Relaxed point defects in La2NiGa (P21/m)

Each is one defect in a periodic cell, named by the atoms that it adds and removes. Nearby atoms may have rearranged, and its site needn't be the most stable one. Unless it was free, the lattice is the bulk crystal's, which may come from another functional.

One interstitial Ar atom (ArGa16La32Ni16), relaxed in r2SCAN with the lattice free:
65
Lattice="-9.5686 0 -8.6899 10.6713 -9.0134 0.247 -10.6713 -9.0134 -0.247" pbc="T T T"
Ar -13.728 -12.393 -8.222
La -13.709 -9.533 -7.877
La -13.595 -5.548 -7.923
La -8.291 -14.628 -7.791
La -8.291 -10.159 -7.791
La -8.288 -5.632 -7.775
La -8.288 -1.128 -7.775
La -2.923 -10.225 -7.676
La -3.037 -6.24 -7.63
Ni -16.14 -10.118 -7.095
Ni -10.871 -14.683 -7.044
Ni -10.871 -10.104 -7.044
Ni -5.434 -14.646 -6.852
Ni -5.434 -10.141 -6.852
Ni -10.667 -5.62 -6.919
Ni -5.469 -5.655 -6.848
Ni 0.004 -10.154 -6.672
Ga -6.149 -16.871 -6.367
Ga -11.164 -12.393 -6.435
Ga -6.11 -12.393 -6.447
Ga -6.149 -7.916 -6.367
Ga -11.481 -7.812 -6.444
Ga -6.174 -3.38 -6.379
Ga -0.739 -12.393 -6.315
Ga -0.81 -7.962 -6.197
La -14.274 -7.861 -4.873
La -3.49 -12.393 -4.831
La -8.877 -7.866 -4.822
La -8.907 -3.38 -4.824
La -3.483 -3.38 -4.779
La -8.698 -12.393 -4.743
La -3.603 -7.912 -4.626
La 1.795 -7.907 -4.575
La -11.372 -10.149 -4.136
La -5.974 -5.59 -3.988
La -6.011 -14.622 -3.88
La -6.011 -10.164 -3.88
La -0.701 -5.625 -3.889
La -0.667 -14.613 -3.783
La -0.667 -10.174 -3.783
La 4.698 -10.183 -3.741
Ni -4.181 -12.393 -2.463
Ga -8.821 -10.125 -2.384
Ga -8.732 -5.624 -2.399
Ga -3.383 -14.667 -2.253
Ga -3.383 -10.12 -2.253
Ga -3.419 -5.637 -2.28
Ga -3.419 -1.123 -2.28
Ga 1.939 -10.15 -2.152
Ga 1.851 -5.648 -2.137
Ni -9.521 -7.863 -1.928
Ni -4.111 -3.38 -1.779
Ni -4.15 -7.884 -1.709
Ni 1.151 -7.91 -1.681
Ni 1.211 -12.393 -1.64
Ni 1.12 -3.38 -1.621
Ni 6.521 -7.889 -1.462
La -6.817 -12.393 -1.043
La -6.718 -7.82 -0.995
La -1.216 -12.393 -0.871
La -1.308 -3.38 -0.91
La -1.267 -16.925 -0.834
La 4.063 -12.393 -0.796
La -1.267 -7.862 -0.834
La 3.954 -7.953 -0.748
